Relaxed structures: Fm-3m KBr(100) on Fm-3m PbTe(100)

5 cells of KBr(100) on 5 of PbTe(100), with [03-1] along [01-3]; the film is strained by −0.6% and −0.6% in the plane and +0.4% along its normal. The learned potential PET-MAD placed the film on the substrate, for up to three pairs of terminations. DFT then relaxed up to 6 Å on each side of the interface, with the rest of the substrate held and the rest of the film rigid, and the same atoms of each slab alone.

The interface (30 Br, 30 K, 35 Pb and 35 Te atoms), relaxed in r2SCAN+rVV10:
130
Lattice="4.6017 9.2034 0 -9.2034 4.6017 0 0 0 53.76" pbc="T T F"
Te -2.306 2.303 7.166
Te -6.907 6.905 7.166
Te -2.306 6.905 7.166
Te 2.296 6.905 7.166
Te -2.306 11.506 7.166
Pb -0.006 0.011 7.316
Pb -4.607 4.613 7.316
Pb -0.006 4.613 7.316
Pb -4.607 9.214 7.316
Pb -0.006 9.214 7.316
Pb -2.298 2.302 10.288
Pb -6.9 6.903 10.288
Pb -2.298 6.903 10.288
Pb 2.304 6.903 10.288
Pb -2.298 11.505 10.288
Te -4.602 4.597 10.388
Te 0 4.597 10.388
Te -4.602 9.199 10.388
Te 0 9.199 10.388
Te -4.602 13.801 10.388
Pb 0 0 13.681
Te -2.301 2.301 13.681
Pb -4.602 4.602 13.681
Pb 0 4.602 13.681
Te -6.902 6.902 13.681
Te -2.301 6.902 13.681
Te 2.301 6.902 13.681
Pb -4.602 9.203 13.681
Pb 0 9.203 13.681
Te -2.301 11.504 13.681
Te 0 0 16.935
Pb -2.301 2.301 16.935
Te -4.602 4.602 16.935
Te 0 4.602 16.935
Pb -6.902 6.902 16.935
Pb -2.301 6.902 16.935
Pb 2.301 6.902 16.935
Te -4.602 9.203 16.935
Te 0 9.203 16.935
Pb -2.301 11.504 16.935
Pb 0 0 20.189
Te -2.301 2.301 20.189
Pb -4.602 4.602 20.189
Pb 0 4.602 20.189
Te -6.902 6.902 20.189
Te -2.301 6.902 20.189
Te 2.301 6.902 20.189
Pb -4.602 9.203 20.189
Pb 0 9.203 20.189
Te -2.301 11.504 20.189
Te -4.608 4.606 23.49
Te -0.009 4.591 23.5
Pb -6.911 6.904 23.505
Te -4.615 9.201 23.499
Te -0.006 9.204 23.455
Pb -2.288 11.476 23.55
Te -4.6 13.8 23.494
Pb -2.321 2.278 23.56
Pb -2.277 6.918 23.56
Pb 2.273 6.917 23.569
Pb -4.587 4.659 26.54
Pb -0.034 4.523 26.581
Pb -4.656 9.21 26.563
Pb 0.011 9.211 26.646
Pb -4.523 13.764 26.556
Te -2.329 2.29 26.688
Te -6.906 6.901 26.68
Te -2.28 6.904 26.68
Te 2.286 6.924 26.684
Te -2.301 11.478 26.683
Br 0.047 9.444 29.966
Br -0.818 3.064 30.212
K -4.061 3.465 30.187
Br -7.34 3.979 30.213
K -0.425 6.251 30.159
K 3.254 8.981 30.175
K -3.161 9.946 30.185
Br 2.846 5.73 30.29
Br -3.674 6.684 30.277
K -6.846 7.154 30.275
Br -4.092 3.467 33.445
Br -0.404 6.273 33.443
Br 3.255 9.024 33.441
K 0.053 9.468 33.434
K -0.858 3.048 33.465
K -7.32 3.959 33.463
K 2.825 5.785 33.492
K -3.634 6.708 33.486
Br -6.853 7.169 33.52
Br -3.143 9.936 33.454
Br -0.872 3.031 36.739
K -4.094 3.492 36.739
Br -7.315 3.952 36.739
Br 2.809 5.792 36.739
K -0.412 6.253 36.739
Br -3.633 6.713 36.739
K -6.855 7.173 36.739
K 3.269 9.014 36.739
Br 0.048 9.474 36.739
K -3.173 9.934 36.739
K -0.872 3.031 40.024
Br -4.094 3.492 40.024
K -7.315 3.952 40.024
K 2.809 5.792 40.024
Br -0.412 6.253 40.024
K -3.633 6.713 40.024
Br -6.855 7.173 40.024
Br 3.269 9.014 40.024
K 0.048 9.474 40.024
Br -3.173 9.934 40.024
Br -0.876 3.029 43.303
K -4.081 3.499 43.312
Br -7.318 3.949 43.303
Br 2.806 5.79 43.303
K -0.4 6.26 43.312
Br -3.637 6.711 43.303
K -6.842 7.18 43.312
K 3.281 9.021 43.312
Br 0.045 9.472 43.303
K -3.161 9.941 43.312
K -0.87 3.03 46.576
Br -4.091 3.488 46.592
K -7.312 3.95 46.576
K 2.811 5.791 46.576
Br -0.41 6.249 46.592
K -3.631 6.711 46.576
Br -6.852 7.169 46.592
Br 3.271 9.01 46.592
K 0.05 9.472 46.576
Br -3.171 9.93 46.592

The strained slab of Fm-3m KBr(100) alone (30 Br and 30 K atoms), relaxed in r2SCAN+rVV10:
60
Lattice="4.6017 9.2034 0 -9.2034 4.6017 0 0 0 30.24" pbc="T T F"
Br -0.866 3.026 6.914
K -4.093 3.482 6.939
Br -7.313 3.946 6.91
Br 2.805 5.79 6.908
K -0.399 6.244 6.949
Br -3.624 6.706 6.912
K -6.845 7.166 6.944
K 3.273 9.011 6.938
Br 0.05 9.467 6.914
K -3.173 9.928 6.945
K -0.872 3.029 10.19
Br -4.094 3.481 10.204
K -7.317 3.941 10.19
K 2.811 5.784 10.189
Br -0.408 6.247 10.209
K -3.631 6.698 10.189
Br -6.853 7.162 10.205
Br 3.267 9.006 10.207
K 0.047 9.465 10.193
Br -3.174 9.922 10.204
Br -0.877 3.032 13.479
K -4.098 3.492 13.479
Br -7.32 3.952 13.479
Br 2.804 5.793 13.479
K -0.417 6.253 13.479
Br -3.638 6.713 13.479
K -6.859 7.174 13.479
K 3.264 9.014 13.479
Br 0.043 9.475 13.479
K -3.178 9.935 13.479
K -0.877 3.032 16.763
Br -4.098 3.492 16.763
K -7.32 3.952 16.763
K 2.804 5.793 16.763
Br -0.417 6.253 16.763
K -3.638 6.713 16.763
Br -6.859 7.174 16.763
Br 3.264 9.014 16.763
K 0.043 9.475 16.763
Br -3.178 9.935 16.763
Br -0.88 3.03 20.043
Br -7.323 3.95 20.043
Br 2.801 5.791 20.043
Br -3.641 6.711 20.043
Br 0.04 9.472 20.043
K -4.086 3.499 20.052
K -0.405 6.26 20.052
K -6.847 7.181 20.052
K 3.277 9.021 20.052
K -3.166 9.942 20.052
K -0.875 3.031 23.316
Br -4.096 3.489 23.332
K -7.317 3.951 23.316
K 2.807 5.792 23.316
Br -0.415 6.25 23.332
K -3.636 6.712 23.316
Br -6.857 7.17 23.332
Br 3.266 9.011 23.332
K 0.046 9.473 23.316
Br -3.176 9.931 23.332
